Relaxed structures from a DFT study of these cases:
- a 2-atom Zn cluster on bare monoclinic HfO2(-111)
- a single Zn adatom on bare monoclinic HfO2(-111)
- a 3-atom Zn cluster on bare monoclinic HfO2(-111)
- a 4-atom Zn cluster on bare monoclinic HfO2(-111)
- a 5-atom Zn cluster on bare monoclinic HfO2(-111)
- a 6-atom Zn cluster on bare monoclinic HfO2(-111)

They can include metastable forms and reference structures, such as a clean host or a free molecule. Learned potentials proposed many of the starting structures, and made any amorphous part.

A slab (Hf36O72Zn6), relaxed in r2SCAN+rVV10 with the first 36 atoms held:
114
Lattice="11.8704 0 0 -4.9449 11.0328 0 0 0 27.3" pbc="T T F"
O 7.924 3.174 2
O 2.319 6.852 2
O -3.286 10.529 2
O 10.59 0.416 2.448
O 4.985 4.093 2.448
O -0.62 7.771 2.448
O 4.385 0.5 2.553
O -1.22 4.177 2.553
O 5.045 7.855 2.553
O 8.164 0.628 2.949
Hf 9.442 2.306 2.904
O 2.559 4.306 2.949
Hf 3.837 5.984 2.904
O -3.046 7.983 2.949
Hf -1.768 9.662 2.904
O 1.771 1.988 3.136
O 8.036 5.665 3.136
O 2.431 9.343 3.136
Hf 3.79 2.556 3.16
Hf -1.815 6.234 3.16
Hf 4.451 9.911 3.16
Hf 6.25 0.095 3.445
Hf 0.579 0.316 3.425
Hf 0.645 3.772 3.445
Hf 6.844 3.994 3.425
Hf 6.91 7.45 3.445
Hf 1.239 7.671 3.425
O 5.826 2.098 3.943
O 0.221 5.776 3.943
O 6.486 9.454 3.943
O -0.571 2.208 4.154
O 5.695 5.886 4.154
O 0.09 9.564 4.154
O 8.513 3.06 4.492
O 2.908 6.738 4.492
O -2.697 10.416 4.492
O 3.739 2.894 5.131
O -1.875 6.577 5.132
O 4.396 10.243 5.127
O 6.636 0.18 5.497
O 1.031 3.859 5.499
O 7.3 7.527 5.504
O 0.225 0.266 5.733
O 6.496 3.943 5.728
O 0.888 7.624 5.739
Hf 5.483 2.022 6.033
Hf -0.125 5.709 6.035
Hf 6.16 9.376 6.037
O 4.21 0.435 6.197
O -1.39 4.102 6.188
O 4.885 7.779 6.213
Hf -0.281 2.242 6.276
Hf 5.976 5.916 6.273
Hf 0.369 9.607 6.297
Hf 8.545 3.528 6.482
Hf 2.933 7.206 6.488
Hf -2.679 10.89 6.503
O 9.641 1.67 6.574
O 4.037 5.347 6.561
O -1.56 9.035 6.582
Hf 8.373 0.08 6.73
Hf 2.765 3.758 6.74
Hf -2.831 7.453 6.765
O 1.765 1.841 7.041
O 2.431 9.184 7.05
O 8.02 5.505 7.057
O 7.219 1.921 7.278
O 1.627 5.605 7.273
O -3.977 9.287 7.274
O 4.532 2.9 7.645
O -1.119 6.534 7.632
O 5.156 10.233 7.623
O -0.259 2.713 8.283
O 5.984 6.322 8.313
O 0.453 10.145 8.289
O 8.812 3.567 8.603
O 3.257 7.248 8.614
O -2.377 10.966 8.647
O 8.041 0.004 8.828
O 2.438 3.697 8.825
O -3.229 7.33 8.849
Hf 1.412 1.784 9.348
Hf 7.606 1.998 9.331
Hf 7.725 5.405 9.26
Hf 2.012 5.68 9.341
Hf 2.081 9.127 9.28
Hf -3.58 9.384 9.396
O 0.183 0.123 9.534
O 0.9 7.467 9.51
Hf 4.48 3.255 9.611
Hf -1.119 6.862 9.622
Hf 5.122 10.578 9.587
O 6.503 3.808 9.687
O 0.11 5.11 9.783
Hf 5.05 7.162 9.846
O 6.323 8.812 9.754
O -1.518 8.874 9.828
O 5.712 1.478 9.866
Hf -1.183 3.447 9.884
Hf -0.59 10.897 9.882
O 9.469 1.604 10.217
O 3.906 5.295 10.23
O 3.29 1.751 10.294
O -2.357 5.3 10.314
O 3.918 9.025 10.309
O 0.33 2.582 10.784
O 6.687 6.361 10.84
O 1.006 9.933 10.815
Zn 7.944 7.528 11.744
Zn -2.278 9.453 11.984
Zn 0.218 8.915 12.283
Zn 0.56 6.36 12.649
Zn -1.776 6.934 13.068
Zn 0.001 7.82 14.57

A slab (Hf36O72Zn6), relaxed in r2SCAN+rVV10 with the first 36 atoms held:
114
Lattice="11.8704 0 0 -4.9449 11.0328 0 0 0 27.3" pbc="T T F"
O 7.924 3.174 2
O 2.319 6.852 2
O -3.286 10.529 2
O 10.59 0.416 2.448
O 4.985 4.093 2.448
O -0.62 7.771 2.448
O 4.385 0.5 2.553
O -1.22 4.177 2.553
O 5.045 7.855 2.553
O 8.164 0.628 2.949
Hf 9.442 2.306 2.904
O 2.559 4.306 2.949
Hf 3.837 5.984 2.904
O -3.046 7.983 2.949
Hf -1.768 9.662 2.904
O 1.771 1.988 3.136
O 8.036 5.665 3.136
O 2.431 9.343 3.136
Hf 3.79 2.556 3.16
Hf -1.815 6.234 3.16
Hf 4.451 9.911 3.16
Hf 6.25 0.095 3.445
Hf 0.579 0.316 3.425
Hf 0.645 3.772 3.445
Hf 6.844 3.994 3.425
Hf 6.91 7.45 3.445
Hf 1.239 7.671 3.425
O 5.826 2.098 3.943
O 0.221 5.776 3.943
O 6.486 9.454 3.943
O -0.571 2.208 4.154
O 5.695 5.886 4.154
O 0.09 9.564 4.154
O 8.513 3.06 4.492
O 2.908 6.738 4.492
O -2.697 10.416 4.492
O 3.737 2.887 5.129
O -1.873 6.574 5.134
O 4.39 10.247 5.126
O 6.638 0.183 5.499
O 1.032 3.859 5.496
O 7.298 7.52 5.505
O 0.224 0.27 5.728
O 6.497 3.943 5.728
O 0.887 7.622 5.739
Hf 5.488 2.019 6.029
Hf -0.124 5.707 6.028
Hf 6.151 9.383 6.05
O 4.213 0.434 6.207
O -1.391 4.104 6.184
O 4.885 7.776 6.225
Hf -0.291 2.242 6.274
Hf 5.98 5.916 6.28
Hf 0.376 9.608 6.297
Hf 8.542 3.536 6.487
Hf 2.931 7.216 6.494
Hf -2.681 10.872 6.487
O 9.645 1.679 6.591
O 4.027 5.352 6.55
O -1.556 9.026 6.567
Hf 8.378 0.07 6.747
Hf 2.77 3.77 6.725
Hf -2.838 7.452 6.763
O 1.761 1.837 7.036
O 8.022 5.508 7.064
O 2.423 9.189 7.056
O 7.223 1.928 7.284
O 1.61 5.604 7.28
O -3.965 9.282 7.256
O 4.542 2.92 7.634
O -1.098 6.53 7.647
O 5.138 10.239 7.612
O -0.228 2.767 8.295
O 5.955 6.268 8.323
O 0.437 10.11 8.297
O 8.845 3.576 8.615
O 3.222 7.238 8.617
O -2.362 10.975 8.617
O 2.431 3.687 8.807
O -3.222 7.332 8.84
O 8.029 0.001 8.858
Hf 1.47 1.748 9.251
Hf 7.604 2.009 9.331
Hf 7.721 5.441 9.306
Hf 2.005 5.66 9.337
Hf 2.03 9.123 9.331
O 0.161 0.128 9.383
Hf -3.578 9.377 9.411
Hf 4.496 3.276 9.596
Hf -1.127 6.859 9.614
O 6.291 8.787 9.62
Hf 5.089 10.566 9.626
O 6.522 3.809 9.711
O 0.897 7.427 9.656
O 5.706 1.482 9.847
Hf -1.201 3.433 9.876
O 0.136 5.068 9.913
Hf 5.037 7.161 9.851
O -1.529 8.858 9.854
Hf -0.616 10.916 9.871
O 9.46 1.637 10.215
O 3.876 5.284 10.236
O 3.292 1.786 10.259
O -2.334 5.304 10.328
O 3.88 9.006 10.317
O 0.286 2.359 10.835
O 6.685 6.39 10.828
O 0.946 9.918 10.844
Zn 0.151 0.554 11.793
Zn 7.454 7.907 11.904
Zn -2.632 10.048 12.041
Zn -0.356 9.265 12.265
Zn 5.666 9.599 12.526
Zn -4.21 9.7 13.919

A slab (Hf36O72Zn6), relaxed in PBEsol with the first 36 atoms held:
114
Lattice="11.8704 0 0 -4.9449 11.0328 0 0 0 27.3" pbc="T T F"
O 7.924 3.174 2
O 2.319 6.852 2
O -3.286 10.529 2
O 10.59 0.416 2.448
O 4.985 4.093 2.448
O -0.62 7.771 2.448
O 4.385 0.5 2.553
O -1.22 4.177 2.553
O 5.045 7.855 2.553
O 8.164 0.628 2.949
Hf 9.442 2.306 2.904
O 2.559 4.306 2.949
Hf 3.837 5.984 2.904
O -3.046 7.983 2.949
Hf -1.768 9.662 2.904
O 1.771 1.988 3.136
O 8.036 5.665 3.136
O 2.431 9.343 3.136
Hf 3.79 2.556 3.16
Hf -1.815 6.234 3.16
Hf 4.451 9.911 3.16
Hf 6.25 0.095 3.445
Hf 0.579 0.316 3.425
Hf 0.645 3.772 3.445
Hf 6.844 3.994 3.425
Hf 6.91 7.45 3.445
Hf 1.239 7.671 3.425
O 5.826 2.098 3.943
O 0.221 5.776 3.943
O 6.486 9.454 3.943
O -0.571 2.208 4.154
O 5.695 5.886 4.154
O 0.09 9.564 4.154
O 8.513 3.06 4.492
O 2.908 6.738 4.492
O -2.697 10.416 4.492
O 3.73 2.906 5.137
O -1.875 6.572 5.121
O 4.396 10.239 5.13
O 6.633 0.181 5.498
O 1.032 3.836 5.503
O 7.295 7.538 5.493
O 0.237 0.265 5.727
O 6.495 3.945 5.732
O 0.883 7.626 5.722
Hf 5.468 2.032 6.032
Hf -0.11 5.695 6.039
Hf 6.142 9.367 6.025
O 4.207 0.427 6.176
O -1.383 4.096 6.214
O 4.868 7.785 6.207
Hf -0.282 2.241 6.272
Hf 5.986 5.93 6.283
Hf 0.373 9.6 6.269
O 9.634 1.672 6.548
Hf 8.534 3.532 6.487
Hf 2.913 7.185 6.491
Hf -2.674 10.889 6.482
O 4.06 5.352 6.583
O -1.565 9.038 6.587
Hf 8.373 0.093 6.729
Hf -2.833 7.432 6.74
Hf 2.772 3.782 6.784
O 2.417 9.186 7.047
O 1.761 1.837 7.073
O 8.029 5.507 7.054
O 1.642 5.601 7.235
O 7.22 1.925 7.273
O -3.987 9.274 7.279
O -1.139 6.555 7.596
O 5.197 10.267 7.631
O 4.501 2.859 7.656
O -0.298 2.605 8.305
O 6.072 6.458 8.283
O 0.436 10.148 8.282
O 8.837 3.566 8.612
O 3.237 7.279 8.634
O -2.377 10.926 8.601
O 8.032 0.006 8.805
O 2.394 3.675 8.881
O -3.162 7.356 8.853
Hf 2.111 9.097 9.244
Hf 1.453 1.753 9.282
Hf 7.609 1.986 9.326
Hf 7.687 5.433 9.309
O 0.812 7.504 9.302
Hf -3.587 9.361 9.327
Hf 2.034 5.714 9.444
O 0.036 5.102 9.538
O 6.507 3.767 9.59
Hf -1.138 6.882 9.588
Hf 5.151 10.63 9.59
O 0.253 0.125 9.679
Hf 4.484 3.203 9.654
Hf -1.217 3.501 9.826
Hf 5.051 7.239 9.832
O 5.738 1.428 9.92
O 4.072 5.232 9.915
O 6.385 8.845 9.868
Hf -0.548 10.816 9.852
O 9.479 1.599 10.215
O -1.725 8.992 10.211
O 3.268 1.603 10.292
O -2.346 5.33 10.31
O 3.956 9.118 10.256
O 0.368 2.654 10.815
O 6.581 6.218 10.815
O 0.974 9.837 10.82
Zn 5.267 5.628 12.209
Zn 0.839 6.094 12.159
Zn 3.173 7.046 12.154
Zn 1.182 3.693 12.282
Zn 1.199 8.51 12.26
Zn 3.57 3.953 12.592

A slab (Hf36O72Zn6), relaxed in rev-vdW-DF2 with the first 36 atoms held:
114
Lattice="11.8704 0 0 -4.9449 11.0328 0 0 0 27.3" pbc="T T F"
O 7.924 3.174 2
O 2.319 6.852 2
O -3.286 10.529 2
O 10.59 0.416 2.448
O 4.985 4.093 2.448
O -0.62 7.771 2.448
O 4.385 0.5 2.553
O -1.22 4.177 2.553
O 5.045 7.855 2.553
O 8.164 0.628 2.949
Hf 9.442 2.306 2.904
O 2.559 4.306 2.949
Hf 3.837 5.984 2.904
O -3.046 7.983 2.949
Hf -1.768 9.662 2.904
O 1.771 1.988 3.136
O 8.036 5.665 3.136
O 2.431 9.343 3.136
Hf 3.79 2.556 3.16
Hf -1.815 6.234 3.16
Hf 4.451 9.911 3.16
Hf 6.25 0.095 3.445
Hf 0.579 0.316 3.425
Hf 0.645 3.772 3.445
Hf 6.844 3.994 3.425
Hf 6.91 7.45 3.445
Hf 1.239 7.671 3.425
O 5.826 2.098 3.943
O 0.221 5.776 3.943
O 6.486 9.454 3.943
O -0.571 2.208 4.154
O 5.695 5.886 4.154
O 0.09 9.564 4.154
O 8.513 3.06 4.492
O 2.908 6.738 4.492
O -2.697 10.416 4.492
O -1.878 6.574 5.136
O 4.392 10.239 5.145
O 3.728 2.909 5.151
O 6.64 0.181 5.512
O 1.038 3.839 5.516
O 7.299 7.539 5.507
O 0.233 0.263 5.748
O 0.882 7.624 5.743
O 6.492 3.942 5.752
Hf 6.143 9.371 6.048
Hf 5.47 2.034 6.052
Hf -0.109 5.698 6.061
O 4.205 0.427 6.194
O -1.387 4.096 6.232
O 4.867 7.783 6.231
Hf -0.283 2.241 6.297
Hf 5.987 5.929 6.309
Hf 0.373 9.6 6.293
Hf 8.531 3.526 6.51
Hf 2.913 7.18 6.515
Hf -2.676 10.883 6.506
O 9.632 1.666 6.57
O 4.057 5.346 6.606
O -1.566 9.032 6.609
Hf 8.372 0.083 6.759
Hf 2.767 3.772 6.81
Hf -2.834 7.424 6.767
O 1.762 1.834 7.101
O 8.029 5.506 7.081
O 2.419 9.18 7.078
O 7.212 1.918 7.314
O 1.634 5.598 7.281
O -3.996 9.267 7.32
O -1.134 6.545 7.64
O 4.502 2.847 7.696
O 5.199 10.256 7.677
O -0.309 2.599 8.344
O 6.057 6.446 8.326
O 0.424 10.144 8.32
O 8.843 3.561 8.649
O -2.376 10.921 8.639
O 3.239 7.27 8.681
O 2.397 3.672 8.924
O -3.163 7.348 8.895
O 3.088 11.032 8.852
Hf 1.445 1.753 9.341
Hf 2.1 9.101 9.303
Hf 7.605 1.982 9.38
Hf 7.683 5.433 9.368
O 0.811 7.499 9.381
Hf -3.593 9.354 9.382
Hf 2.026 5.709 9.5
O 6.501 3.767 9.648
O 0.039 5.096 9.621
Hf -1.145 6.876 9.646
O 0.246 0.117 9.743
Hf 4.481 3.196 9.701
Hf 5.144 10.616 9.653
Hf -1.22 3.484 9.893
Hf 5.048 7.211 9.905
O 6.376 8.829 9.919
Hf -0.553 10.808 9.916
O 5.734 1.425 9.976
O 4.048 5.22 10.034
O 9.47 1.592 10.294
O -1.735 8.984 10.289
O 3.942 9.1 10.334
O 3.258 1.601 10.368
O -2.349 5.32 10.387
O 0.376 2.655 10.876
O 6.595 6.221 10.879
O 0.975 9.834 10.878
Zn 0.769 6.105 12.261
Zn 3.162 7.082 12.261
Zn 1.153 3.646 12.509
Zn 5.33 5.699 12.463
Zn 1.178 8.604 12.511
Zn 3.659 3.833 12.724

A slab (Hf36O72Zn6), relaxed in PBEsol with the first 36 atoms held:
114
Lattice="11.8704 0 0 -4.9449 11.0328 0 0 0 27.3" pbc="T T F"
O 7.924 3.174 2
O 2.319 6.852 2
O -3.286 10.529 2
O 10.59 0.416 2.448
O 4.985 4.093 2.448
O -0.62 7.771 2.448
O 4.385 0.5 2.553
O -1.22 4.177 2.553
O 5.045 7.855 2.553
O 8.164 0.628 2.949
Hf 9.442 2.306 2.904
O 2.559 4.306 2.949
Hf 3.837 5.984 2.904
O -3.046 7.983 2.949
Hf -1.768 9.662 2.904
O 1.771 1.988 3.136
O 8.036 5.665 3.136
O 2.431 9.343 3.136
Hf 3.79 2.556 3.16
Hf -1.815 6.234 3.16
Hf 4.451 9.911 3.16
Hf 6.25 0.095 3.445
Hf 0.579 0.316 3.425
Hf 0.645 3.772 3.445
Hf 6.844 3.994 3.425
Hf 6.91 7.45 3.445
Hf 1.239 7.671 3.425
O 5.826 2.098 3.943
O 0.221 5.776 3.943
O 6.486 9.454 3.943
O -0.571 2.208 4.154
O 5.695 5.886 4.154
O 0.09 9.564 4.154
O 8.513 3.06 4.492
O 2.908 6.738 4.492
O -2.697 10.416 4.492
O 3.736 2.891 5.13
O -1.877 6.572 5.132
O 4.394 10.239 5.127
O 6.634 0.181 5.495
O 1.028 3.86 5.497
O 7.3 7.527 5.502
O 0.226 0.263 5.729
O 6.496 3.941 5.724
O 0.888 7.622 5.735
Hf 5.478 2.017 6.026
Hf -0.13 5.704 6.03
Hf 6.156 9.37 6.03
O 4.206 0.432 6.199
O -1.394 4.099 6.189
O 4.881 7.776 6.211
Hf -0.279 2.243 6.272
Hf 5.978 5.918 6.27
Hf 0.371 9.609 6.294
Hf 8.538 3.525 6.482
Hf 2.927 7.203 6.488
Hf -2.686 10.885 6.503
O 9.642 1.671 6.573
O 4.037 5.348 6.559
O -1.56 9.035 6.574
Hf 8.373 0.082 6.732
Hf 2.765 3.76 6.743
Hf -2.829 7.454 6.769
O 1.761 1.84 7.04
O 8.015 5.504 7.057
O 2.426 9.184 7.05
O 7.218 1.917 7.274
O 1.625 5.601 7.272
O -3.979 9.283 7.272
O 4.529 2.899 7.638
O -1.117 6.535 7.632
O 5.157 10.234 7.616
O -0.259 2.716 8.279
O 5.982 6.331 8.309
O 0.449 10.144 8.287
O 8.807 3.567 8.602
O 3.252 7.246 8.614
O -2.38 10.965 8.646
O 8.037 0.001 8.826
O 2.433 3.694 8.824
O -3.231 7.326 8.843
Hf 1.408 1.776 9.339
Hf 7.606 1.999 9.325
Hf 7.722 5.401 9.255
Hf 2.012 5.679 9.338
Hf 2.077 9.12 9.275
Hf -3.58 9.381 9.395
O 0.179 0.117 9.537
O 0.896 7.462 9.519
Hf 4.474 3.251 9.603
Hf -1.126 6.858 9.625
Hf 5.117 10.573 9.579
O 6.496 3.804 9.679
O 0.111 5.108 9.793
Hf 5.05 7.159 9.843
O 6.322 8.812 9.76
O -1.517 8.875 9.813
O 5.71 1.48 9.864
Hf -1.182 3.442 9.877
Hf -0.59 10.897 9.876
O 9.467 1.6 10.204
O 3.902 5.292 10.223
O 3.286 1.746 10.29
O -2.359 5.293 10.307
O 3.915 9.023 10.3
O 0.324 2.57 10.777
O 6.679 6.35 10.835
O 1.007 9.939 10.807
Zn 7.951 7.532 11.717
Zn -2.282 9.466 11.972
Zn 0.21 8.913 12.273
Zn 0.543 6.358 12.641
Zn -1.789 6.957 13.073
Zn 0.004 7.829 14.565

A slab (Hf36O72Zn6), relaxed in rev-vdW-DF2 with the first 36 atoms held:
114
Lattice="11.8704 0 0 -4.9449 11.0328 0 0 0 27.3" pbc="T T F"
O 7.924 3.174 2
O 2.319 6.852 2
O -3.286 10.529 2
O 10.59 0.416 2.448
O 4.985 4.093 2.448
O -0.62 7.771 2.448
O 4.385 0.5 2.553
O -1.22 4.177 2.553
O 5.045 7.855 2.553
O 8.164 0.628 2.949
Hf 9.442 2.306 2.904
O 2.559 4.306 2.949
Hf 3.837 5.984 2.904
O -3.046 7.983 2.949
Hf -1.768 9.662 2.904
O 1.771 1.988 3.136
O 8.036 5.665 3.136
O 2.431 9.343 3.136
Hf 3.79 2.556 3.16
Hf -1.815 6.234 3.16
Hf 4.451 9.911 3.16
Hf 6.25 0.095 3.445
Hf 0.579 0.316 3.425
Hf 0.645 3.772 3.445
Hf 6.844 3.994 3.425
Hf 6.91 7.45 3.445
Hf 1.239 7.671 3.425
O 5.826 2.098 3.943
O 0.221 5.776 3.943
O 6.486 9.454 3.943
O -0.571 2.208 4.154
O 5.695 5.886 4.154
O 0.09 9.564 4.154
O 8.513 3.06 4.492
O 2.908 6.738 4.492
O -2.697 10.416 4.492
O 3.732 2.89 5.145
O -1.88 6.574 5.147
O 4.39 10.241 5.142
O 6.638 0.182 5.51
O 1.034 3.86 5.511
O 7.302 7.53 5.517
O 0.223 0.261 5.75
O 6.494 3.939 5.744
O 0.885 7.62 5.755
Hf 5.48 2.02 6.048
Hf -0.128 5.706 6.048
Hf 6.156 9.374 6.054
O 4.204 0.431 6.223
O -1.395 4.099 6.213
O 4.879 7.777 6.233
Hf -0.28 2.243 6.299
Hf 5.977 5.917 6.295
Hf 0.372 9.608 6.317
Hf 8.535 3.521 6.504
Hf 2.925 7.199 6.509
Hf -2.689 10.879 6.527
O 9.639 1.667 6.592
O 4.033 5.342 6.577
O -1.563 9.028 6.6
Hf 8.371 0.073 6.762
Hf 2.763 3.749 6.77
Hf -2.836 7.446 6.797
O 1.76 1.834 7.07
O 8.016 5.502 7.088
O 2.425 9.18 7.081
O 7.211 1.913 7.314
O 1.616 5.594 7.311
O -3.986 9.277 7.318
O 4.535 2.894 7.681
O -1.111 6.533 7.669
O 5.162 10.234 7.659
O -0.271 2.701 8.328
O 5.968 6.309 8.349
O 0.438 10.129 8.327
O 8.812 3.566 8.641
O 3.249 7.242 8.648
O -2.379 10.954 8.69
O 2.431 3.681 8.867
O -3.226 7.32 8.889
O 3.091 11.027 8.871
Hf 7.716 5.403 9.319
Hf 2.069 9.119 9.339
Hf 1.405 1.772 9.4
Hf 7.604 1.994 9.378
Hf 2.007 5.67 9.387
Hf -3.584 9.367 9.462
O 0.178 0.109 9.617
O 0.895 7.454 9.601
Hf 5.112 10.562 9.639
Hf 4.472 3.243 9.661
Hf -1.129 6.854 9.667
O 6.496 3.798 9.751
O 6.31 8.798 9.784
O 5.705 1.466 9.908
Hf -1.193 3.436 9.943
O 0.104 5.103 9.851
Hf 5.043 7.146 9.903
O -1.532 8.866 9.931
Hf -0.592 10.883 9.934
O 9.457 1.597 10.287
O 3.886 5.283 10.296
O 3.28 1.736 10.368
O -2.361 5.295 10.386
O 3.906 9.014 10.385
O 0.328 2.571 10.85
O 6.671 6.346 10.893
O 0.997 9.927 10.877
Zn 7.926 7.58 11.87
Zn -2.333 9.629 12.139
Zn 0.209 8.918 12.452
Zn 0.578 6.302 12.856
Zn -1.821 6.946 13.335
Zn 0.048 7.859 14.851
